Relaxed structures from a DFT study of perovskite SrHfO3 with 1 Y for Hf and 1 interstitial H in 8 formula units; lowest arrangement found, stress-free

They can include metastable forms, forms that only their symmetry keeps from distorting, and reference structures, such as a clean host or a free molecule. Many lattices were held, and may come from another functional. Learned potentials proposed many of the starting structures, and made any amorphous part.

A crystal, started in the perovskite structure (1 H, 7 Hf, 24 O, 8 Sr and 1 Y atoms), loosely relaxed in PBEsol with the lattice free:
41
Lattice="8.1789 -0.0102 -0.0039 -0.0102 8.2684 0.0253 -0.0039 0.0254 8.1415" pbc="T T T"
O 5.646 1.904 0.015
Sr 4.064 4.039 0.013
O 6.435 6.394 0.032
O 1.714 6.495 0.046
O 2.625 1.853 0.128
Sr 8.16 4.266 0.117
Sr 8.157 0.018 0.207
O 8.163 2.233 1.586
O 2.309 4.16 1.829
O 5.841 4.136 1.875
O 4.072 6.464 1.85
Hf 2.041 2.084 2.087
Hf 6.128 2.076 2.089
Hf 2.002 6.225 2.056
Hf 6.134 6.213 2.057
O 6.387 0.005 2.221
O 1.775 0.01 2.301
O 8.156 5.873 2.286
O 4.1 1.928 2.736
Sr 4.055 4.315 3.863
O 1.533 2.347 4.031
O 6.61 2.235 4.091
O 2.297 5.978 4.095
O 5.815 6.023 4.095
Sr 4.057 7.998 4.057
Sr 0.014 0.171 4.165
Sr -0.003 4.249 4.24
H 4.169 2.103 4.428
O 4.171 2.349 5.415
O 8.145 6.453 5.778
O 2.429 8.197 5.904
O 5.752 8.256 5.966
Hf 6.197 2.049 6.149
Hf 6.121 6.206 6.142
Y 2.005 2.07 6.157
Hf 2.007 6.216 6.154
O 6.429 4.119 6.343
O 8.09 1.57 6.47
O 1.681 4.217 6.454
O 4.079 5.911 6.452
Sr 4.064 8.162 8.026

A crystal, started in the perovskite structure (1 H, 7 Hf, 24 O, 8 Sr and 1 Y atoms), loosely relaxed in PBEsol with the lattice free:
41
Lattice="8.2667 -0.0277 0.0038 -0.0278 8.1357 -0.0048 0.0038 -0.0048 8.188" pbc="T T T"
O 1.757 5.66 0.068
O 1.84 0.064 1.522
O 5.925 4.054 1.717
O 4.074 6.303 1.716
O 8.243 2.271 1.807
Hf 2.043 2.077 1.943
Hf 6.165 2.028 2.011
Hf 6.133 6.078 2.02
Hf 1.996 6.162 2.03
O 6.363 -0.013 2.333
O 4.095 1.841 2.279
O 8.198 5.903 2.382
O 2.208 4.087 2.507
H 2.036 0.409 4.012
O 1.823 1.425 4.048
O 2.192 6.949 3.968
O 6.336 2.316 4.078
Sr 4.206 3.886 4.062
Sr 0.045 3.995 4.077
O 5.767 5.885 4.069
Sr 8.06 7.884 4.096
Sr 4.38 8.094 4.081
O 2.225 3.978 5.509
O 8.115 5.813 5.719
O 6.398 -0.015 5.848
O 4.101 1.773 5.883
Hf 6.164 2.028 6.149
Y 2.001 6.132 6.077
Hf 6.13 6.063 6.143
Hf 2.041 2.062 6.182
O 8.229 2.313 6.34
O 5.862 4.038 6.453
O 4.144 6.353 6.504
O 1.762 0.113 6.618
Sr 3.96 0.07 8.146
Sr 8.144 0.076 8.169
O 6.013 1.644 8.179
O 2.349 2.477 8.165
Sr 8.093 4.135 8.173
Sr 4.027 4.315 8.184
O 6.542 6.27 8.184

A crystal, started in the perovskite structure (1 H, 7 Hf, 24 O, 8 Sr and 1 Y atoms), relaxed in PBEsol with the lattice free:
41
Lattice="8.1842 -0.0378 -0.0023 -0.0378 8.262 0.0008 -0.0023 0.0008 8.1365" pbc="T T T"
O 5.591 1.917 0.035
O 2.452 2.454 0.134
Sr 0.079 3.912 0.053
Sr 4.223 4.109 0.098
O 1.612 5.876 0.06
O 6.264 6.488 0.05
Sr 0.104 8.124 0.065
Sr 4.133 8.113 0.061
O 8.162 1.809 1.668
O 2.23 8.221 1.716
O 6.33 4.104 1.817
O 4.027 5.938 1.849
Hf 2.036 2.036 2.106
Hf 6.128 2.036 2.105
Hf 1.957 6.184 2.056
Hf 6.097 6.169 2.071
O 5.883 -0.023 2.311
O 1.77 4.115 2.42
O 8.117 6.409 2.368
O 4.103 2.26 2.679
O 1.72 1.514 4.033
Sr 8.021 -0.01 4.102
O 6.642 2.179 4.111
Sr 8.057 4.247 4.113
Sr 3.82 4.456 4.081
O 5.842 5.915 4.112
O 2.259 6.428 4.105
Sr 3.948 8.176 4.086
H 4.243 2.233 4.333
O 4.178 2.284 5.351
O 1.697 4.175 5.781
O 8.105 6.462 5.878
O 5.759 8.23 5.919
Y 2.022 2.021 6.135
Hf 6.185 2.012 6.162
Hf 1.96 6.172 6.176
Hf 6.081 6.161 6.161
O 6.37 4.088 6.409
O 4.032 5.84 6.39
O 2.324 8.145 6.538
O 8.091 1.701 6.612

A crystal, started in the perovskite structure (1 H, 7 Hf, 24 O, 8 Sr and 1 Y atoms), relaxed in r2SCAN+rVV10 with the lattice free:
41
Lattice="8.1972 -0.0259 0.002 -0.0258 8.268 -0.0018 0.0019 -0.0018 8.152" pbc="T T T"
O 5.616 1.935 0.037
O 6.276 6.469 0.049
O 2.463 2.439 0.134
Sr 0.073 3.942 0.055
Sr 4.217 4.126 0.095
O 1.662 5.884 0.055
Sr 0.096 8.128 0.07
Sr 4.141 8.139 0.06
O 8.175 1.836 1.682
O 2.231 8.23 1.73
O 6.334 4.115 1.843
O 4.045 5.964 1.868
Hf 2.043 2.042 2.105
Hf 6.135 2.046 2.109
Hf 1.972 6.191 2.058
Hf 6.116 6.181 2.074
O 5.906 -0.016 2.299
O 8.141 6.412 2.346
O 1.792 4.122 2.408
O 4.11 2.257 2.653
O 1.72 1.548 4.037
Sr 8.049 -0.009 4.108
O 6.634 2.176 4.125
Sr 8.083 4.24 4.115
Sr 3.852 4.452 4.077
O 5.878 5.944 4.118
O 2.254 6.435 4.107
Sr 3.968 8.179 4.089
H 4.277 2.232 4.419
O 4.191 2.298 5.405
O 1.71 4.183 5.797
O 8.131 6.477 5.913
O 5.784 8.243 5.945
Y 2.021 2.025 6.151
Hf 6.209 2.019 6.184
Hf 1.978 6.178 6.18
Hf 6.103 6.172 6.17
O 6.393 4.098 6.404
O 4.054 5.85 6.378
O 2.347 8.149 6.524
O 8.106 1.71 6.632

A crystal, started in the perovskite structure (1 H, 7 Hf, 24 O, 8 Sr and 1 Y atoms), relaxed in LDA with the lattice free:
41
Lattice="8.1094 -0.0399 -0.0033 -0.0399 8.1937 0.0005 -0.0033 0.0005 8.0638" pbc="T T T"
O 5.532 1.896 0.037
Sr 0.086 3.861 0.047
O 2.436 2.443 0.134
Sr 4.198 4.071 0.096
O 1.57 5.819 0.06
O 6.209 6.458 0.05
Sr 4.104 8.037 0.062
Sr 0.113 8.053 0.061
O 8.091 1.775 1.647
O 2.222 8.151 1.689
O 6.288 4.069 1.784
O 3.987 5.874 1.825
Hf 1.935 6.131 2.038
Hf 2.017 2.017 2.089
Hf 6.076 2.018 2.083
Hf 6.039 6.118 2.052
O 5.813 -0.022 2.305
O 1.738 4.076 2.41
O 8.039 6.37 2.363
O 4.068 2.254 2.674
O 1.721 1.465 3.998
Sr 7.936 -0.006 4.072
O 6.595 2.172 4.073
Sr 7.97 4.232 4.078
Sr 3.773 4.422 4.051
O 5.779 5.85 4.077
O 2.238 6.377 4.072
Sr 3.9 8.115 4.052
H 4.195 2.221 4.246
O 4.142 2.266 5.28
O 1.671 4.136 5.72
O 8.026 6.412 5.814
O 5.693 8.161 5.853
Y 2.012 2.003 6.078
Hf 6.12 1.996 6.101
Hf 1.938 6.12 6.124
Hf 6.02 6.111 6.108
O 3.989 5.783 6.345
O 6.312 4.054 6.368
O 2.305 8.076 6.497
O 8.017 1.676 6.552
